Relaxed structures from a DFT study of these cases:
- MoO2Cl2 adsorbed on a full inhibitor layer of hexafluoroacetylacetone (enol) (bound by Hhfac → C5HO2F6* + ½ H2; 2.6 per nm²) on bare Mo(110)
- the reaction MoO2Cl2 → MoOCl2* + O* at a full inhibitor layer of hexafluoroacetylacetone (enol) (bound by Hhfac → C5HO2F6* + ½ H2; 2.6 per nm²) on bare Mo(110)
- the reaction MoO2Cl2 → MoO2Cl2* (between the inhibitors) at a full inhibitor layer of hexafluoroacetylacetone (enol) (bound by Hhfac → C5HO2F6* + ½ H2; 2.6 per nm²) on bare Mo(110)
- the reaction MoO2Cl2 → MoO2Cl* + Cl* at a full inhibitor layer of hexafluoroacetylacetone (enol) (bound by Hhfac → C5HO2F6* + ½ H2; 2.6 per nm²) on bare Mo(110)
- the reaction [C5HF6O2]* + MoO2Cl2 → Cl* + [C5HF6O2]MoO2Cl* at a full inhibitor layer of hexafluoroacetylacetone (enol) (bound by Hhfac → C5HO2F6* + ½ H2; 2.6 per nm²) on bare Mo(110)
- MoO2Cl2 adsorbed on a full inhibitor layer of hexafluoroacetylacetone (enol) (bound by Hhfac → C5HO2F6* + ½ H2; 2.6 per nm²), less one molecule per cell, on bare Mo(110)
- the reaction MoO2Cl2 → MoO2Cl* + Cl* at a full inhibitor layer of hexafluoroacetylacetone (enol) (bound by Hhfac → C5HO2F6* + ½ H2; 2.6 per nm²), less one molecule per cell, on bare Mo(110)

They can include metastable forms and reference structures, such as a clean host or a free molecule. Learned potentials proposed many of the starting structures, and made any amorphous part.

A slab (C20Cl2F24H4Mo89O10), relaxed in r2SCAN+rVV10 with the first 44 atoms held:
149
Lattice="12.9631 0 0 -6.1003 11.8623 0 0 0 27.5" pbc="T T F"
Mo 6.482 0 6
Mo 9.15 0.539 6
Mo 11.819 1.078 6
Mo 1.525 1.618 6
Mo 4.194 2.157 6
Mo 6.863 2.696 6
Mo 9.532 3.235 6
Mo -0.762 3.774 6
Mo 1.906 4.314 6
Mo 4.575 4.853 6
Mo 7.244 5.392 6
Mo -3.05 5.931 6
Mo -0.381 6.47 6
Mo 2.288 7.01 6
Mo 4.957 7.549 6
Mo 7.625 8.088 6
Mo -2.669 8.627 6
Mo 0 9.166 6
Mo 2.669 9.706 6
Mo 5.338 10.245 6
Mo -4.957 10.784 6
Mo -2.288 11.323 6
Mo 0 0 8.223
Mo 2.669 0.539 8.223
Mo 5.338 1.078 8.223
Mo 8.007 1.618 8.223
Mo 10.676 2.157 8.223
Mo 0.381 2.696 8.223
Mo 3.05 3.235 8.223
Mo 5.719 3.774 8.223
Mo 8.388 4.314 8.223
Mo -1.906 4.853 8.223
Mo 0.763 5.392 8.223
Mo 3.431 5.931 8.223
Mo 6.1 6.47 8.223
Mo 8.769 7.01 8.223
Mo -1.525 7.549 8.223
Mo 1.144 8.088 8.223
Mo 3.813 8.627 8.223
Mo 6.482 9.166 8.223
Mo -3.813 9.706 8.223
Mo -1.144 10.245 8.223
Mo 1.525 10.784 8.223
Mo 4.194 11.323 8.223
Mo 6.485 0.002 10.445
Mo 9.136 0.543 10.394
Mo 11.794 1.1 10.429
Mo 2.312 7.029 10.449
Mo -2.664 8.626 10.425
Mo 2.641 9.728 10.42
Mo -2.297 11.299 10.432
Mo 1.511 1.612 10.517
Mo 4.167 2.121 10.454
Mo 6.857 2.721 10.49
Mo 9.541 3.25 10.45
Mo -0.748 3.78 10.479
Mo 1.905 4.314 10.484
Mo 4.564 4.851 10.456
Mo 7.225 5.371 10.503
Mo 9.9 5.937 10.451
Mo -0.377 6.458 10.458
Mo 4.991 7.577 10.464
Mo 7.64 8.07 10.457
Mo 0.006 9.155 10.451
Mo 5.34 10.244 10.5
Mo -4.957 10.808 10.488
Mo 5.268 1.018 12.532
Mo 10.623 2.128 12.54
Mo 3.526 5.969 12.549
Mo 8.833 7.053 12.533
Mo 8.037 1.623 12.609
Mo 0.202 2.656 12.648
Mo 0.895 5.423 12.602
Mo -1.415 7.49 12.63
Mo -3.787 9.699 12.592
Mo -1.083 10.236 12.576
Mo 1.489 10.782 12.583
Mo 4.183 11.276 12.591
Mo 12.882 0.055 12.687
Mo 3.051 3.169 12.709
Mo 5.631 3.695 12.668
Mo 6.072 6.461 12.727
Mo 1.203 8.064 12.672
Mo 3.749 8.613 12.652
Mo 6.662 9.095 12.673
Mo 2.699 0.533 12.794
Mo 8.488 4.319 12.78
Mo -1.966 4.868 12.775
O -0.201 4.387 14.036
O 6.621 4.81 14.084
O 5.8 2.137 14.193
O 6.071 7.988 14.32
O 6.746 10.608 14.291
O -3.697 10.92 14.414
O 3.061 1.831 14.468
Cl 2.529 4.915 14.48
C 4.429 9.876 14.486
C 5.432 10.963 14.508
C 7.089 1.786 14.597
C 4.775 8.423 14.592
C 8.011 2.901 14.744
C -1.576 6.329 14.686
C -0.684 7.53 14.743
C 7.723 4.33 14.81
C -1.26 4.902 14.798
F -1.046 9.936 14.877
H 3.579 10.108 15.123
F 1.454 11.321 15.143
H -2.514 6.48 15.206
O 0.647 7.406 15.221
H 8.891 2.669 15.331
F 10.208 0.737 15.52
F -2.644 8.597 15.497
C -1.328 8.683 15.461
C 7.083 0.685 15.643
C 11.343 0.018 15.699
C 3.131 1.589 15.734
C -3.81 11.131 15.684
F 12.375 0.859 15.845
F 4.437 6.507 15.917
C 4.315 7.825 15.879
F 10.932 3.002 15.998
F 8.455 6.279 15.983
F 2.979 8.152 16.022
F 8.018 9.028 16.031
F 5.849 0.418 16.076
F 4.441 3.551 16.113
C -1.392 4.181 16.111
C 7.845 5.076 16.117
C 2.714 0.415 16.332
F -0.17 3.901 16.613
F 6.631 5.331 16.624
C -4.449 10.1 16.633
F 7.849 0.938 16.698
C 3.599 2.688 16.685
F -0.893 8.886 16.722
F 5.074 11.23 16.857
F 8.51 4.362 17.023
F -2.053 4.905 17.003
F 4.937 8.319 16.953
F 2.541 3.365 17.15
Mo 1.04 7.208 17.169
F -5.446 10.693 17.306
H 2.692 0.399 17.413
O 2.19 6.014 17.41
F -3.56 9.704 17.566
F 4.227 2.152 17.742
O -0.347 6.586 17.865
Cl 1.582 8.988 18.477

A slab (C15Cl2F18H3Mo89O8), relaxed in r2SCAN+rVV10 with the first 44 atoms held:
135
Lattice="12.9631 0 0 -6.1003 11.8623 0 0 0 25" pbc="T T F"
Mo 6.482 0 6
Mo 9.15 0.539 6
Mo 11.819 1.078 6
Mo 1.525 1.618 6
Mo 4.194 2.157 6
Mo 6.863 2.696 6
Mo 9.532 3.235 6
Mo -0.762 3.774 6
Mo 1.906 4.314 6
Mo 4.575 4.853 6
Mo 7.244 5.392 6
Mo -3.05 5.931 6
Mo -0.381 6.47 6
Mo 2.288 7.01 6
Mo 4.957 7.549 6
Mo 7.625 8.088 6
Mo -2.669 8.627 6
Mo 0 9.166 6
Mo 2.669 9.706 6
Mo 5.338 10.245 6
Mo -4.957 10.784 6
Mo -2.288 11.323 6
Mo 0 0 8.223
Mo 2.669 0.539 8.223
Mo 5.338 1.078 8.223
Mo 8.007 1.618 8.223
Mo 10.676 2.157 8.223
Mo 0.381 2.696 8.223
Mo 3.05 3.235 8.223
Mo 5.719 3.774 8.223
Mo 8.388 4.314 8.223
Mo -1.906 4.853 8.223
Mo 0.763 5.392 8.223
Mo 3.431 5.931 8.223
Mo 6.1 6.47 8.223
Mo 8.769 7.01 8.223
Mo -1.525 7.549 8.223
Mo 1.144 8.088 8.223
Mo 3.813 8.627 8.223
Mo 6.482 9.166 8.223
Mo -3.813 9.706 8.223
Mo -1.144 10.245 8.223
Mo 1.525 10.784 8.223
Mo 4.194 11.323 8.223
Mo 9.164 0.553 10.433
Mo 9.573 3.209 10.429
Mo 1.896 4.308 10.425
Mo 4.57 4.863 10.442
Mo 9.885 5.943 10.431
Mo 2.283 7.026 10.447
Mo 7.601 8.053 10.43
Mo -2.686 8.63 10.446
Mo 2.64 9.755 10.395
Mo 6.511 0.016 10.454
Mo 11.82 1.087 10.461
Mo 1.519 1.607 10.497
Mo 4.194 2.127 10.452
Mo 6.881 2.7 10.491
Mo -0.75 3.791 10.461
Mo 7.246 5.373 10.46
Mo -0.393 6.468 10.506
Mo 4.954 7.562 10.454
Mo -0.016 9.156 10.467
Mo 5.332 10.24 10.49
Mo -4.956 10.795 10.481
Mo -2.271 11.319 10.467
Mo -3.838 9.607 12.519
Mo 1.446 10.812 12.548
Mo 5.264 1.096 12.632
Mo 10.678 2.115 12.611
Mo 3.075 3.305 12.605
Mo 5.667 3.813 12.608
Mo 3.424 5.954 12.587
Mo 6.089 6.429 12.636
Mo 8.832 7.001 12.608
Mo 1.218 8.142 12.623
Mo 3.685 8.666 12.608
Mo 6.589 9.053 12.627
Mo -1.121 10.337 12.624
Mo 8.062 1.675 12.717
Mo 0.376 2.648 12.659
Mo 8.513 4.324 12.676
Mo -1.983 4.794 12.672
Mo 0.907 5.383 12.654
Mo -1.558 7.468 12.714
Mo 4.218 11.283 12.672
Mo 2.68 0.601 12.847
Mo 6.766 11.805 12.769
O 1.005 1.169 13.924
O 0.36 4.175 14.234
O 0.672 6.872 14.167
O 5.903 7.88 14.246
O 5.828 2.273 14.303
O 6.164 4.965 14.267
O 6.857 10.344 14.276
C 4.623 8.338 14.534
C 4.441 9.81 14.54
Cl -2.801 10.477 14.521
C -0.944 4.436 14.638
C 7.487 4.731 14.638
C 5.59 10.776 14.649
C 7.19 2.108 14.724
O 3.071 3.543 14.655
C -0.635 7.04 14.668
C 7.958 3.362 14.768
C -1.407 5.8 14.769
Mo 3.905 1.994 14.858
F 11.15 2.232 15.016
F 8.433 6.922 15.019
F 3.665 6.238 15.055
H 3.614 10.119 15.177
H 8.856 3.268 15.365
H -2.293 5.897 15.381
C 3.909 7.518 15.57
C -1.327 3.393 15.659
C 7.914 5.772 15.651
F -0.029 9.073 15.736
F 6.565 0.115 15.831
C -0.629 7.882 15.918
F 2.721 8.032 15.887
C 7.188 1.304 15.993
C 5.706 11.308 16.076
F -0.147 0.294 16.237
F -1.886 8.108 16.338
F 8.423 1.076 16.43
F -0.287 2.991 16.369
F 6.903 6.203 16.383
F 10.678 0.034 16.491
F 10.67 3.748 16.495
F 8.879 5.375 16.473
Cl 3.223 0.901 16.715
F 4.587 7.322 16.692
F 0.025 7.271 16.925
F 5.93 10.261 16.905
F 6.514 1.948 16.979

A slab (C15Cl2F18H3Mo89O8), relaxed in r2SCAN+rVV10 with the first 44 atoms held:
135
Lattice="12.9631 0 0 -6.1003 11.8623 0 0 0 25" pbc="T T F"
Mo 6.482 0 6
Mo 9.15 0.539 6
Mo 11.819 1.078 6
Mo 1.525 1.618 6
Mo 4.194 2.157 6
Mo 6.863 2.696 6
Mo 9.532 3.235 6
Mo -0.762 3.774 6
Mo 1.906 4.314 6
Mo 4.575 4.853 6
Mo 7.244 5.392 6
Mo -3.05 5.931 6
Mo -0.381 6.47 6
Mo 2.288 7.01 6
Mo 4.957 7.549 6
Mo 7.625 8.088 6
Mo -2.669 8.627 6
Mo 0 9.166 6
Mo 2.669 9.706 6
Mo 5.338 10.245 6
Mo -4.957 10.784 6
Mo -2.288 11.323 6
Mo 0 0 8.223
Mo 2.669 0.539 8.223
Mo 5.338 1.078 8.223
Mo 8.007 1.618 8.223
Mo 10.676 2.157 8.223
Mo 0.381 2.696 8.223
Mo 3.05 3.235 8.223
Mo 5.719 3.774 8.223
Mo 8.388 4.314 8.223
Mo -1.906 4.853 8.223
Mo 0.763 5.392 8.223
Mo 3.431 5.931 8.223
Mo 6.1 6.47 8.223
Mo 8.769 7.01 8.223
Mo -1.525 7.549 8.223
Mo 1.144 8.088 8.223
Mo 3.813 8.627 8.223
Mo 6.482 9.166 8.223
Mo -3.813 9.706 8.223
Mo -1.144 10.245 8.223
Mo 1.525 10.784 8.223
Mo 4.194 11.323 8.223
Mo 9.166 0.54 10.429
Mo 1.511 1.615 10.387
Mo 9.563 3.194 10.439
Mo 1.923 4.306 10.416
Mo 4.585 4.878 10.436
Mo 9.896 5.942 10.433
Mo 2.284 7.009 10.43
Mo 7.608 8.067 10.447
Mo -2.689 8.614 10.425
Mo -0.023 9.128 10.442
Mo 2.642 9.761 10.415
Mo -2.279 11.293 10.441
Mo 6.503 0.034 10.469
Mo 11.805 1.046 10.496
Mo 4.206 2.145 10.461
Mo 6.863 2.708 10.509
Mo -0.753 3.773 10.489
Mo 7.238 5.367 10.463
Mo -0.397 6.449 10.531
Mo 4.968 7.566 10.475
Mo 5.342 10.233 10.508
Mo -4.968 10.79 10.495
Mo 3.068 3.262 12.503
Mo 0.051 0.065 12.629
Mo 2.706 0.592 12.602
Mo 0.33 2.705 12.555
Mo 3.412 5.885 12.573
Mo 8.747 6.952 12.589
Mo 1.19 8.1 12.608
Mo 3.615 8.592 12.601
Mo -3.854 9.564 12.634
Mo -1.063 10.336 12.584
Mo 1.478 10.808 12.564
Mo 5.269 1.055 12.677
Mo 8.056 1.641 12.706
Mo 10.63 2.103 12.655
Mo 5.591 3.754 12.711
Mo 8.48 4.331 12.662
Mo -2.012 4.818 12.696
Mo 0.92 5.387 12.656
Mo 6.1 6.465 12.675
Mo 6.556 9.096 12.721
Mo 4.176 11.321 12.796
Mo -1.642 7.519 12.87
O -2.098 9.324 13.959
O 5.959 10.644 13.988
O 0.349 4.113 14.191
O 0.751 6.826 14.201
O 5.845 2.266 14.264
O 6.168 4.98 14.278
O 5.771 7.928 14.302
C -0.951 4.39 14.622
C 4.432 8.192 14.594
C 7.176 2.096 14.683
C 7.48 4.695 14.65
C -0.548 6.981 14.697
C 3.95 9.57 14.666
Cl 1.585 0.912 14.779
C 7.934 3.337 14.781
C -1.368 5.773 14.776
C 4.79 10.771 14.795
Mo -2.631 11.096 14.816
F 3.633 5.965 14.956
F 8.493 6.838 15.02
F 10.996 2.256 15.053
Cl -4.504 9.631 15.229
H 3.023 9.663 15.224
H 8.843 3.249 15.356
H -2.228 5.885 15.424
C 3.837 7.222 15.574
F 1.035 11.746 15.613
C -1.337 3.362 15.661
C 7.952 5.715 15.659
F 0.095 8.985 15.802
C 7.335 1.194 15.889
F 2.646 7.598 16.019
C -0.536 7.807 15.963
O -1.652 11.844 15.95
C 5.149 11.073 16.23
F -0.275 2.864 16.279
F 12.054 0.266 16.38
F 8.589 1.297 16.362
F 6.969 6.179 16.407
F -1.784 8.059 16.394
F 8.915 5.286 16.467
F 10.771 3.776 16.58
F 4.607 6.967 16.619
F 5.801 10.011 16.766
F 6.505 1.528 16.882
F 0.099 7.158 16.96
F 4.052 11.258 16.968

A slab (C15Cl2F18H3Mo89O8), relaxed in r2SCAN+rVV10 with the first 44 atoms held:
135
Lattice="12.9631 0 0 -6.1003 11.8623 0 0 0 25" pbc="T T F"
Mo 6.482 0 6
Mo 9.15 0.539 6
Mo 11.819 1.078 6
Mo 1.525 1.618 6
Mo 4.194 2.157 6
Mo 6.863 2.696 6
Mo 9.532 3.235 6
Mo -0.762 3.774 6
Mo 1.906 4.314 6
Mo 4.575 4.853 6
Mo 7.244 5.392 6
Mo -3.05 5.931 6
Mo -0.381 6.47 6
Mo 2.288 7.01 6
Mo 4.957 7.549 6
Mo 7.625 8.088 6
Mo -2.669 8.627 6
Mo 0 9.166 6
Mo 2.669 9.706 6
Mo 5.338 10.245 6
Mo -4.957 10.784 6
Mo -2.288 11.323 6
Mo 0 0 8.223
Mo 2.669 0.539 8.223
Mo 5.338 1.078 8.223
Mo 8.007 1.618 8.223
Mo 10.676 2.157 8.223
Mo 0.381 2.696 8.223
Mo 3.05 3.235 8.223
Mo 5.719 3.774 8.223
Mo 8.388 4.314 8.223
Mo -1.906 4.853 8.223
Mo 0.763 5.392 8.223
Mo 3.431 5.931 8.223
Mo 6.1 6.47 8.223
Mo 8.769 7.01 8.223
Mo -1.525 7.549 8.223
Mo 1.144 8.088 8.223
Mo 3.813 8.627 8.223
Mo 6.482 9.166 8.223
Mo -3.813 9.706 8.223
Mo -1.144 10.245 8.223
Mo 1.525 10.784 8.223
Mo 4.194 11.323 8.223
Mo 9.157 0.545 10.414
Mo 1.501 1.616 10.411
Mo 9.565 3.195 10.43
Mo 1.912 4.294 10.432
Mo 4.582 4.872 10.436
Mo 9.891 5.953 10.438
Mo 2.294 7.013 10.429
Mo -2.693 8.613 10.416
Mo -0.014 9.124 10.428
Mo 2.649 9.762 10.425
Mo -2.285 11.296 10.436
Mo 6.511 0.038 10.46
Mo 11.814 1.057 10.496
Mo 4.198 2.141 10.467
Mo 6.859 2.709 10.512
Mo -0.763 3.805 10.471
Mo 7.242 5.369 10.469
Mo -0.389 6.447 10.519
Mo 4.97 7.563 10.47
Mo 7.614 8.076 10.457
Mo 5.335 10.229 10.493
Mo -4.967 10.791 10.497
Mo 3.079 3.253 12.514
Mo -1.01 10.295 12.51
Mo -0.014 0.047 12.613
Mo 10.626 2.124 12.596
Mo 0.325 2.699 12.632
Mo 0.907 5.382 12.636
Mo 3.429 5.884 12.566
Mo 8.732 6.978 12.599
Mo 1.21 8.089 12.624
Mo 3.632 8.582 12.605
Mo 1.501 10.818 12.568
Mo 2.702 0.538 12.68
Mo 5.214 1.042 12.706
Mo 8.026 1.65 12.715
Mo 5.577 3.762 12.717
Mo 8.504 4.327 12.652
Mo -2.004 4.828 12.722
Mo 6.111 6.472 12.676
Mo 6.542 9.108 12.721
Mo -3.852 9.625 12.683
Mo -1.599 7.543 12.81
Mo 4.167 11.341 12.789
O -2.081 9.258 13.872
O 5.91 10.632 13.998
O 0.28 4.211 14.185
O 0.9 6.821 14.225
O 5.767 2.3 14.273
O 6.194 4.993 14.279
O 5.811 7.925 14.311
Cl 1.143 1.251 14.493
C 7.511 4.679 14.606
C -0.411 7.098 14.62
C 4.469 8.151 14.617
C 7.095 2.083 14.672
C 7.922 3.288 14.703
C -0.984 4.542 14.686
C -1.346 5.967 14.668
C 3.951 9.499 14.721
C 4.729 10.738 14.786
Mo -2.303 11.14 14.754
F 3.638 5.915 14.928
F 8.411 6.855 15.06
Cl -4.374 9.931 15.197
H 8.833 3.166 15.267
H -2.187 6.164 15.32
H 3.018 9.565 15.272
C 8.036 5.633 15.644
C 3.913 7.14 15.584
F 0.29 9.082 15.733
F 0.822 11.787 15.704
C 7.218 1.229 15.916
F 10.712 2.905 15.916
C -0.391 7.925 15.89
O 4.08 0.34 16.023
C -1.229 3.788 16.001
F 2.767 7.511 16.132
F 11.748 0.524 16.231
C 5.061 11.187 16.185
F 9.127 5.188 16.263
F -1.628 8.238 16.312
F 8.482 1.265 16.367
F -0.147 3.092 16.355
F 4.759 6.824 16.549
F 7.142 5.949 16.564
F 5.917 10.307 16.757
F 6.424 1.664 16.899
F 0.206 7.253 16.887
F 3.965 11.212 16.948
F -1.509 4.612 17.02

A slab (C15Cl2F18H3Mo89O8, net moment 0.7 μB), relaxed in r2SCAN+rVV10 with the first 44 atoms held:
135
Lattice="12.9631 0 0 -6.1003 11.8623 0 0 0 25" pbc="T T F"
Mo 6.482 0 6
Mo 9.15 0.539 6
Mo 11.819 1.078 6
Mo 1.525 1.618 6
Mo 4.194 2.157 6
Mo 6.863 2.696 6
Mo 9.532 3.235 6
Mo -0.762 3.774 6
Mo 1.906 4.314 6
Mo 4.575 4.853 6
Mo 7.244 5.392 6
Mo -3.05 5.931 6
Mo -0.381 6.47 6
Mo 2.288 7.01 6
Mo 4.957 7.549 6
Mo 7.625 8.088 6
Mo -2.669 8.627 6
Mo 0 9.166 6
Mo 2.669 9.706 6
Mo 5.338 10.245 6
Mo -4.957 10.784 6
Mo -2.288 11.323 6
Mo 0 0 8.223
Mo 2.669 0.539 8.223
Mo 5.338 1.078 8.223
Mo 8.007 1.618 8.223
Mo 10.676 2.157 8.223
Mo 0.381 2.696 8.223
Mo 3.05 3.235 8.223
Mo 5.719 3.774 8.223
Mo 8.388 4.314 8.223
Mo -1.906 4.853 8.223
Mo 0.763 5.392 8.223
Mo 3.431 5.931 8.223
Mo 6.1 6.47 8.223
Mo 8.769 7.01 8.223
Mo -1.525 7.549 8.223
Mo 1.144 8.088 8.223
Mo 3.813 8.627 8.223
Mo 6.482 9.166 8.223
Mo -3.813 9.706 8.223
Mo -1.144 10.245 8.223
Mo 1.525 10.784 8.223
Mo 4.194 11.323 8.223
Mo 9.159 0.544 10.414
Mo 1.501 1.615 10.408
Mo 9.567 3.195 10.431
Mo 1.913 4.295 10.433
Mo 4.582 4.872 10.436
Mo 9.892 5.952 10.438
Mo 2.293 7.013 10.428
Mo -2.693 8.613 10.417
Mo -0.016 9.126 10.431
Mo 2.648 9.762 10.422
Mo -2.282 11.295 10.44
Mo 6.508 0.038 10.462
Mo 11.815 1.056 10.497
Mo 4.197 2.141 10.467
Mo 6.86 2.708 10.512
Mo -0.762 3.804 10.472
Mo 7.242 5.368 10.469
Mo -0.389 6.447 10.52
Mo 4.97 7.563 10.471
Mo 7.613 8.077 10.456
Mo 5.334 10.229 10.494
Mo -4.967 10.79 10.496
Mo 3.079 3.253 12.514
Mo -1.029 10.308 12.523
Mo -0.009 0.045 12.612
Mo 10.63 2.123 12.6
Mo 0.327 2.697 12.632
Mo 0.909 5.383 12.639
Mo 3.427 5.884 12.566
Mo 8.734 6.973 12.597
Mo 1.209 8.091 12.62
Mo 3.628 8.583 12.605
Mo 1.494 10.814 12.562
Mo 2.705 0.55 12.665
Mo 5.233 1.044 12.699
Mo 8.035 1.647 12.714
Mo 5.578 3.761 12.716
Mo 8.503 4.324 12.653
Mo -2.004 4.827 12.722
Mo 6.111 6.471 12.675
Mo 6.541 9.106 12.721
Mo -3.853 9.617 12.678
Mo -1.603 7.541 12.813
Mo 4.166 11.338 12.79
O -2.087 9.255 13.879
O 5.915 10.632 13.996
O 0.291 4.207 14.187
O 0.89 6.826 14.223
O 5.773 2.292 14.271
O 6.191 4.991 14.279
O 5.806 7.925 14.309
Cl 1.155 1.235 14.493
C 7.509 4.677 14.606
C -0.421 7.092 14.624
C 4.464 8.157 14.614
C 7.102 2.08 14.671
C 7.923 3.287 14.704
C -0.977 4.531 14.683
C -1.346 5.953 14.676
C 3.95 9.509 14.713
C 4.736 10.743 14.787
Mo -2.354 11.113 14.803
F 3.636 5.922 14.93
F 8.417 6.849 15.058
Cl -4.406 9.887 15.208
H 8.835 3.168 15.267
H -2.188 6.144 15.328
H 3.018 9.577 15.267
C 8.032 5.632 15.643
C 3.907 7.15 15.583
F 0.267 9.081 15.737
F 0.836 11.782 15.698
C 7.228 1.224 15.912
F 10.728 2.858 15.868
C -0.405 7.918 15.893
O 4.112 0.319 16.045
C -1.23 3.759 15.984
F 2.759 7.521 16.126
C 5.074 11.173 16.192
F 11.798 0.49 16.251
F -0.143 3.076 16.348
F 9.117 5.183 16.271
F -1.644 8.222 16.318
F 8.494 1.262 16.36
F 7.134 5.955 16.557
F 4.75 6.838 16.552
F 5.9 10.263 16.761
F 6.436 1.654 16.899
F 0.198 7.251 16.89
F -1.543 4.562 17.009
F 3.977 11.223 16.95
